Relaxed crystal structures

Fe5Ir3 (Cmmm), relaxed in OFR2:
{"group": "Cmmm", "cell": {"a": 5.895, "b": 8.292, "c": 4.138}, "sites": [["Fe", "2a", 0, 0, 0], ["Fe", "4e", 0.25, 0.25, 0], ["Fe", "4h", 0.2337, 0, 0.5], ["Ir", "2b", 0.5, 0, 0], ["Ir", "4j", 0, 0.2569, 0.5]]}
